Relaxed surfaces of FeNi3 (Pm-3m)

Miller indices refer to the conventional cell with roughly a = 3.5 Å. A slab's termination, or an adsorbate's site, needn't be the most stable one. Unless it was free, the lattice is the bulk crystal's, which may come from another functional.

A (111) slab (4 Fe and 12 Ni atoms, net moment 19.7 μB), relaxed in RPBE:
16
Lattice="5.061 0 0 2.5305 4.383 0 0 0 20.3385" pbc="T T F"
Ni 1.273 0.735 7.106
Ni 3.788 0.735 7.106
Ni 2.531 2.913 7.106
Fe 5.061 2.922 7.123
Fe 2.531 1.461 9.086
Ni 5.061 1.458 9.146
Ni 3.794 3.654 9.146
Ni 6.328 3.654 9.146
Ni 2.531 0.003 11.193
Ni 1.267 2.19 11.193
Ni 3.794 2.19 11.193
Fe 0 0 11.253
Ni 1.258 0.726 13.233
Ni 3.804 0.726 13.233
Ni 2.531 2.931 13.233
Fe 5.061 2.922 13.215

A (111) slab with H added as an adsorbate (4 Fe, 1 H and 12 Ni atoms, net moment 20.2 μB), relaxed in RPBE with the first 8 atoms held:
17
Lattice="5.061 0 0 2.5305 4.383 0 0 0 20.3385" pbc="T T F"
Ni 1.273 0.735 5.856
Ni 3.788 0.735 5.856
Ni 2.531 2.913 5.856
Fe 5.061 2.922 5.873
Fe 2.531 1.461 7.836
Ni 5.061 1.458 7.896
Ni 3.794 3.654 7.896
Ni 6.328 3.654 7.896
Fe 0.001 0 9.987
Ni 2.531 0.003 9.96
Ni 1.268 2.19 9.96
Ni 3.793 2.19 9.959
Ni 1.259 0.727 12.019
Ni 3.805 0.726 12.019
Ni 2.531 2.932 12.019
Fe 5.06 2.921 11.974
H 0.001 0.001 12.947

A (111) slab with H added as an adsorbate (4 Fe, 1 H and 12 Ni atoms, net moment 20.2 μB), relaxed in RPBE with the first 8 atoms held:
17
Lattice="5.061 0 0 2.5305 4.383 0 0 0 20.3385" pbc="T T F"
Ni 1.273 0.735 5.856
Ni 3.788 0.735 5.856
Ni 2.531 2.913 5.856
Fe 5.061 2.922 5.873
Fe 2.531 1.461 7.836
Ni 5.061 1.458 7.896
Ni 3.794 3.654 7.896
Ni 6.328 3.654 7.896
Ni 2.531 0.001 9.943
Ni 1.266 2.191 9.943
Ni 3.795 2.191 9.943
Fe 0 0 10.012
Ni 1.255 0.724 12.016
Ni 3.806 0.724 12.016
Ni 2.531 2.934 12.016
Fe 5.061 2.922 11.975
H 2.531 1.461 12.902

A (111) slab with Ni8 beyond the crystal's formula (4 Fe and 20 Ni atoms, net moment 27 μB), relaxed in r2SCAN:
24
Lattice="4.9699 0 0 2.4849 4.304 0 0 0 24.2847" pbc="T T F"
Ni 0 0 7.113
Ni 2.485 0.005 7.13
Ni 1.246 2.15 7.13
Ni 3.723 2.15 7.13
Ni 1.239 0.715 9.114
Ni 3.731 0.715 9.114
Ni 2.485 2.874 9.114
Fe 4.97 2.869 9.1
Fe 2.485 1.435 11.106
Ni 4.97 1.433 11.135
Ni 3.726 3.587 11.135
Ni 6.213 3.587 11.135
Ni 2.485 0.001 13.15
Ni 1.244 2.151 13.15
Ni 3.726 2.151 13.15
Fe 0 0 13.179
Ni 1.246 0.72 15.171
Ni 3.724 0.72 15.171
Ni 2.485 2.865 15.171
Fe 4.97 2.869 15.184
Ni 2.485 1.435 17.172
Ni 4.97 1.43 17.154
Ni 3.723 3.589 17.154
Ni 6.216 3.589 17.154

A (111) slab with Ni8 beyond the crystal's formula (10 Fe and 38 Ni atoms, net moment 58.9 μB), relaxed in r2SCAN:
48
Lattice="4.9699 0 0 0 8.608 0 0 0 24.2847" pbc="T T F"
Ni 1.227 2.139 7.123
Ni 3.743 2.139 7.123
Ni 0 4.313 7.114
Fe 2.485 4.303 7.097
Ni 1.227 6.468 7.117
Ni 3.743 6.468 7.117
Ni 0 8.607 7.115
Ni 2.485 8.601 7.131
Ni 0 1.434 9.124
Fe 2.485 1.437 9.086
Ni 1.245 3.583 9.105
Ni 3.724 3.583 9.105
Fe 0 5.735 9.079
Ni 2.485 5.733 9.094
Ni 1.242 7.894 9.116
Ni 3.728 7.894 9.116
Ni 1.244 0.717 11.137
Ni 3.726 0.717 11.137
Fe 0 2.865 11.131
Ni 2.485 2.868 11.132
Ni 1.242 5.021 11.125
Ni 3.727 5.021 11.125
Ni 0 7.172 11.131
Fe 2.485 7.176 11.117
Ni 1.241 6.456 13.148
Ni 3.729 6.456 13.148
Ni 2.485 0.001 13.154
Ni 1.242 2.152 13.16
Ni 3.727 2.152 13.16
Ni 0 4.305 13.153
Fe 2.485 4.308 13.153
Fe 0 8.605 13.167
Ni 0 1.441 15.191
Fe 2.485 1.438 15.206
Ni 1.24 3.591 15.18
Ni 3.73 3.591 15.18
Fe 0 5.736 15.198
Ni 2.485 5.74 15.16
Ni 1.243 7.887 15.168
Ni 3.727 7.887 15.168
Ni 1.258 0.706 17.168
Ni 3.712 0.706 17.168
Fe 0 2.87 17.188
Ni 2.485 2.86 17.17
Ni 1.258 5.035 17.162
Ni 3.712 5.035 17.162
Ni 0 7.18 17.154
Ni 2.485 7.175 17.17

A (111) slab (6 Fe and 18 Ni atoms, net moment 31.2 μB), relaxed in r2SCAN:
24
Lattice="4.9699 0 0 2.4849 4.304 0 0 0 24.2847" pbc="T T F"
Fe 0 0 7.101
Ni 3.736 2.157 7.118
Ni 6.204 2.157 7.118
Ni 4.97 4.294 7.118
Ni 1.242 0.717 9.109
Ni 3.728 0.717 9.109
Ni 2.485 2.87 9.109
Fe 4.97 2.869 9.067
Fe 2.485 1.435 11.137
Ni 4.97 1.436 11.129
Ni 3.729 3.586 11.129
Ni 6.211 3.586 11.129
Fe 0 0 13.148
Ni 3.729 2.153 13.156
Ni 6.211 2.153 13.156
Ni 4.97 4.302 13.156
Ni 1.243 0.718 15.175
Ni 3.727 0.718 15.175
Ni 2.485 2.869 15.175
Fe 4.97 2.869 15.218
Fe 2.485 1.435 17.184
Ni 4.97 1.444 17.167
Ni 3.736 3.582 17.167
Ni 6.204 3.582 17.167

A (111) slab with Fe3Ni beyond the crystal's formula (8 Fe and 16 Ni atoms, net moment 35.4 μB), relaxed in r2SCAN:
24
Lattice="4.9699 0 0 2.4849 4.304 0 0 0 24.2847" pbc="T T F"
Fe 3.647 2.106 6.962
Ni 6.141 2.117 7.125
Ni 4.904 4.259 7.125
Fe 7.403 4.274 7.084
Ni 1.238 0.715 9.103
Ni 3.743 0.73 9.093
Ni 2.504 2.876 9.093
Fe 4.988 2.88 9.101
Fe 2.485 1.435 11.122
Ni 4.969 1.437 11.132
Ni 3.729 3.585 11.132
Ni 6.216 3.589 11.131
Fe 0 0 13.162
Ni 3.724 2.15 13.154
Ni 6.211 2.153 13.152
Ni 4.97 4.302 13.152
Ni 1.247 0.72 15.181
Ni 3.712 0.705 15.192
Ni 2.466 2.862 15.192
Fe 4.951 2.859 15.184
Fe 2.536 1.464 17.201
Ni 5.036 1.479 17.159
Ni 3.799 3.621 17.159
Fe 6.293 3.633 17.323

A (111) slab with Fe8 beyond the crystal's formula (18 Fe and 30 Ni atoms, net moment 75.8 μB), relaxed in r2SCAN:
48
Lattice="4.9699 0 0 0 8.608 0 0 0 24.2847" pbc="T T F"
Fe 3.727 6.408 6.934
Fe 3.803 2.233 6.962
Fe 2.477 8.603 6.973
Fe 4.925 0.004 7.075
Ni 1.298 2.146 7.14
Fe 2.383 4.308 7.063
Ni 4.928 4.329 7.128
Ni 1.237 6.472 7.112
Fe 2.486 1.439 9.123
Ni 4.952 1.424 9.091
Ni 1.233 3.593 9.11
Ni 3.699 3.582 9.085
Fe 0.023 5.742 9.11
Ni 2.512 5.736 9.076
Ni 1.249 7.913 9.082
Ni 3.737 7.881 9.073
Ni 1.238 0.712 11.134
Ni 3.726 0.71 11.133
Ni 2.48 2.87 11.135
Fe 4.958 2.866 11.118
Ni 1.25 5.021 11.135
Ni 3.729 5.025 11.128
Ni 0.001 7.175 11.132
Fe 2.486 7.173 11.109
Ni 1.235 2.152 13.15
Ni 0.005 4.304 13.15
Fe 4.969 0 13.176
Ni 3.726 2.148 13.156
Fe 2.497 4.307 13.167
Ni 1.247 6.461 13.151
Ni 3.728 6.464 13.151
Ni 2.484 8.607 13.152
Fe 2.462 1.431 15.174
Ni 4.942 1.437 15.208
Ni 1.252 3.58 15.174
Ni 3.756 3.591 15.199
Ni 2.502 5.75 15.194
Fe 4.969 5.735 15.162
Ni 1.236 7.868 15.203
Ni 3.718 7.9 15.212
Ni 1.187 5.027 17.145
Ni 1.248 0.701 17.173
Ni 2.527 2.844 17.157
Fe 0.102 2.865 17.221
Fe 2.53 7.169 17.21
Fe 3.652 4.941 17.323
Fe 0.008 7.178 17.311
Fe 3.728 0.765 17.351

A (100) slab (3 Fe and 9 Ni atoms, net moment 16 μB), relaxed in r2SCAN with the first 4 atoms held:
12
Lattice="3.5142 0 0 0 3.5142 0 0 0 22.9255" pbc="T T F"
Ni 1.757 0 10.584
Ni 0 1.757 10.584
Fe 0 0 12.341
Ni 1.757 1.757 12.341
Ni 1.757 0 7.145
Ni 0 1.757 7.145
Fe 0 0 8.79
Ni 1.757 1.757 8.832
Ni 1.757 0 14.103
Ni 0 1.757 14.103
Ni 1.757 1.757 15.771
Fe 0 0 15.883

A (311) slab (10 Fe and 30 Ni atoms, net moment 53.4 μB), relaxed in r2SCAN:
40
Lattice="4.9699 0 0 2.4849 8.2416 0 0 0 23.6762" pbc="T T F"
Ni 2.485 0.066 7.198
Ni 3.737 4.138 7.196
Ni 6.202 4.138 7.196
Fe 2.485 8.162 7.175
Fe 4.97 6.051 8.006
Ni 1.224 1.868 8.125
Ni 3.746 1.868 8.125
Ni 2.485 5.99 8.132
Fe 2.485 3.723 9.191
Ni 4.97 3.754 9.196
Ni 3.727 7.85 9.206
Ni 6.212 7.85 9.206
Fe 4.97 1.507 10.222
Ni 3.735 5.623 10.246
Ni 6.204 5.623 10.246
Ni 2.485 1.494 10.256
Ni 1.24 3.37 11.311
Ni 3.73 3.37 11.311
Ni 2.485 7.495 11.313
Fe 4.97 7.49 11.329
Fe 2.485 5.247 12.347
Ni 1.24 1.125 12.365
Ni 3.73 1.125 12.365
Ni 4.97 5.242 12.363
Ni 2.485 3.002 13.421
Ni 3.719 7.114 13.43
Ni 6.22 7.114 13.43
Fe 4.97 2.988 13.454
Ni 4.97 0.742 14.48
Fe 2.485 0.772 14.485
Ni 3.727 4.887 14.47
Ni 6.212 4.887 14.47
Ni 4.97 6.747 15.544
Ni 1.224 2.627 15.552
Ni 3.746 2.627 15.552
Fe 2.485 6.686 15.67
Ni 1.233 0.357 16.48
Ni 3.737 0.357 16.48
Ni 2.485 4.429 16.478
Fe 4.97 4.574 16.501

A (221) slab (18 Fe and 54 Ni atoms, net moment 96.4 μB), relaxed in r2SCAN:
72
Lattice="4.9699 0 0 0 14.9096 0 0 0 24.6826" pbc="T T F"
Ni 1.246 1.21 7.204
Ni 3.723 1.21 7.204
Fe 0 6.584 7.747
Ni 0 14.084 7.735
Fe 2.485 14.095 7.721
Ni 2.485 6.565 7.768
Ni 1.246 4.543 8.264
Ni 3.724 4.543 8.264
Ni 1.23 12.04 8.289
Ni 3.74 12.04 8.289
Ni 0 2.503 8.848
Fe 2.485 2.501 8.807
Fe 0 9.957 8.812
Ni 2.485 9.956 8.842
Ni 1.238 7.899 9.352
Ni 3.731 7.899 9.352
Ni 1.247 0.431 9.456
Ni 3.723 0.431 9.456
Ni 0 5.799 9.987
Fe 2.485 5.783 9.974
Fe 0 13.253 9.998
Ni 2.485 13.26 10.028
Ni 1.242 3.72 10.604
Ni 3.727 3.72 10.604
Ni 1.241 11.178 10.576
Ni 3.729 11.178 10.576
Ni 0 9.106 11.136
Fe 2.485 9.106 11.133
Fe 0 1.667 11.194
Ni 2.485 1.663 11.202
Ni 1.241 7.037 11.734
Ni 3.729 7.037 11.734
Ni 1.241 14.503 11.779
Ni 3.729 14.503 11.779
Fe 0 4.97 12.341
Ni 2.485 4.97 12.341
Ni 0 12.425 12.341
Fe 2.485 12.425 12.341
Ni 1.241 2.903 12.949
Ni 3.729 2.903 12.949
Ni 1.241 10.347 12.903
Ni 3.729 10.347 12.903
Ni 0 0.834 13.546
Fe 2.485 0.834 13.55
Fe 0 8.273 13.489
Ni 2.485 8.277 13.481
Ni 1.242 6.22 14.079
Ni 3.727 6.22 14.079
Ni 1.241 13.671 14.106
Ni 3.729 13.671 14.106
Ni 0 4.141 14.695
Fe 2.485 4.156 14.709
Fe 0 11.596 14.685
Ni 2.485 11.589 14.655
Ni 1.247 9.509 15.227
Ni 3.723 9.509 15.227
Ni 1.238 2.041 15.331
Ni 3.731 2.041 15.331
Ni 0 7.437 15.835
Ni 2.485 14.893 15.841
Fe 2.485 7.439 15.875
Fe 0 14.893 15.87
Ni 1.246 5.397 16.419
Ni 3.724 5.397 16.419
Ni 1.23 12.81 16.393
Ni 3.74 12.81 16.393
Fe 0 3.356 16.936
Ni 2.485 3.374 16.915
Ni 0 10.766 16.947
Fe 2.485 10.754 16.962
Ni 1.246 8.729 17.478
Ni 3.723 8.729 17.478

A (211) slab (16 Fe and 48 Ni atoms, net moment 84.8 μB), relaxed in r2SCAN:
64
Lattice="4.9699 0 0 0 12.1736 0 0 0 25.6174" pbc="T T F"
Ni 2.485 0.102 7.195
Fe 0 12.148 7.202
Ni 1.227 2.049 7.854
Ni 3.743 2.049 7.854
Ni 1.252 8.156 7.912
Ni 3.718 8.156 7.912
Fe 2.485 10.18 8.388
Ni 0 4.047 8.546
Fe 2.485 4.055 8.537
Ni 0 10.147 8.51
Ni 1.248 6.07 9.205
Ni 3.721 6.07 9.205
Ni 1.24 12.16 9.247
Ni 3.73 12.16 9.247
Fe 0 2.043 9.928
Fe 0 8.093 9.946
Ni 2.485 8.118 9.944
Ni 2.485 2.029 9.96
Ni 1.242 4.061 10.665
Ni 3.727 4.061 10.665
Ni 1.25 10.146 10.659
Ni 3.72 10.146 10.659
Fe 2.485 6.093 11.329
Ni 0 0.001 11.385
Ni 0 6.085 11.374
Fe 2.485 12.168 11.389
Ni 1.241 2.03 12.092
Ni 3.729 2.03 12.092
Ni 1.246 8.115 12.098
Ni 3.724 8.115 12.098
Fe 0 4.063 12.822
Ni 2.485 4.063 12.803
Fe 0 10.139 12.795
Ni 2.485 10.139 12.814
Ni 1.241 -0.001 13.525
Ni 3.729 -0.001 13.525
Ni 1.246 6.088 13.519
Ni 3.724 6.088 13.519
Ni 0 2.028 14.232
Fe 2.485 2.034 14.228
Ni 0 8.118 14.243
Fe 2.485 8.11 14.289
Ni 1.25 4.057 14.958
Ni 3.72 4.057 14.958
Ni 1.242 10.142 14.952
Ni 3.727 10.142 14.952
Ni 2.485 0 15.658
Fe 0 6.109 15.672
Ni 2.485 6.085 15.673
Fe 0 12.16 15.689
Ni 1.24 2.043 16.371
Ni 3.73 2.043 16.371
Ni 1.248 8.132 16.413
Ni 3.721 8.132 16.413
Ni 0 4.056 17.107
Fe 2.485 10.148 17.081
Ni 0 10.155 17.072
Fe 2.485 4.022 17.229
Ni 1.252 6.046 17.706
Ni 3.718 6.046 17.706
Ni 1.227 12.153 17.763
Ni 3.743 12.153 17.763
Ni 2.485 1.927 18.422
Fe 0 2.055 18.416

A (221) slab (9 Fe and 27 Ni atoms, net moment 48 μB), relaxed in r2SCAN with the first 16 atoms held:
36
Lattice="4.9699 0 0 2.4849 7.4548 0 0 0 24.0969" pbc="T T F"
Fe 2.485 5.798 9.999
Ni 4.97 5.798 9.999
Ni 1.242 3.727 10.584
Ni 3.727 3.727 10.584
Ni 2.485 1.657 11.17
Fe 4.97 1.657 11.17
Ni 3.727 7.041 11.756
Ni 6.212 7.041 11.756
Ni 2.485 4.97 12.341
Fe 4.97 4.97 12.341
Ni 1.242 2.899 12.927
Ni 3.727 2.899 12.927
Fe 2.485 0.828 13.513
Ni 4.97 0.828 13.513
Ni 3.727 6.212 14.098
Ni 6.212 6.212 14.098
Ni 1.246 1.211 7.186
Ni 3.724 1.211 7.186
Ni 2.485 6.627 7.723
Fe 4.97 6.644 7.698
Ni 3.719 4.581 8.265
Ni 6.221 4.581 8.265
Fe 2.485 2.519 8.78
Ni 4.97 2.517 8.825
Ni 1.248 0.433 9.432
Ni 3.722 0.433 9.432
Fe 2.485 4.138 14.694
Ni 4.97 4.125 14.674
Ni 1.239 2.034 15.302
Ni 3.73 2.034 15.302
Ni 4.97 7.444 15.821
Fe 2.485 7.451 15.852
Ni 3.718 5.383 16.393
Ni 6.222 5.383 16.393
Fe 4.97 3.346 16.913
Ni 2.485 3.361 16.896

A (211) slab (8 Fe and 24 Ni atoms, net moment 42.4 μB), relaxed in r2SCAN with the first 12 atoms held:
32
Lattice="4.9699 0 0 0 6.0868 0 0 0 24.9" pbc="T T F"
Fe 0 4.058 10.657
Ni 2.485 4.058 10.657
Ni 1.242 0 11.374
Ni 3.727 0 11.374
Ni 0 2.029 12.091
Fe 2.485 2.029 12.091
Ni 1.242 4.058 12.809
Ni 3.727 4.058 12.809
Fe 0 0 13.526
Ni 2.485 0 13.526
Ni 1.242 2.029 14.243
Ni 3.727 2.029 14.243
Ni 1.229 0.064 7.201
Ni 3.741 0.064 7.201
Fe 0 2.043 7.824
Ni 2.485 2.038 7.839
Ni 1.235 4.049 8.509
Ni 3.735 4.049 8.509
Ni 0 6.074 9.243
Fe 2.485 6.083 9.214
Ni 1.24 2.036 9.957
Ni 3.73 2.036 9.957
Ni 0 4.045 14.95
Fe 2.485 4.063 14.959
Ni 1.243 0.019 15.664
Ni 3.726 0.019 15.664
Ni 2.485 2.041 16.398
Fe 0 2.006 16.513
Ni 1.263 4.057 17.049
Ni 3.706 4.057 17.049
Fe 2.485 0.041 17.71
Ni 0 5.997 17.711
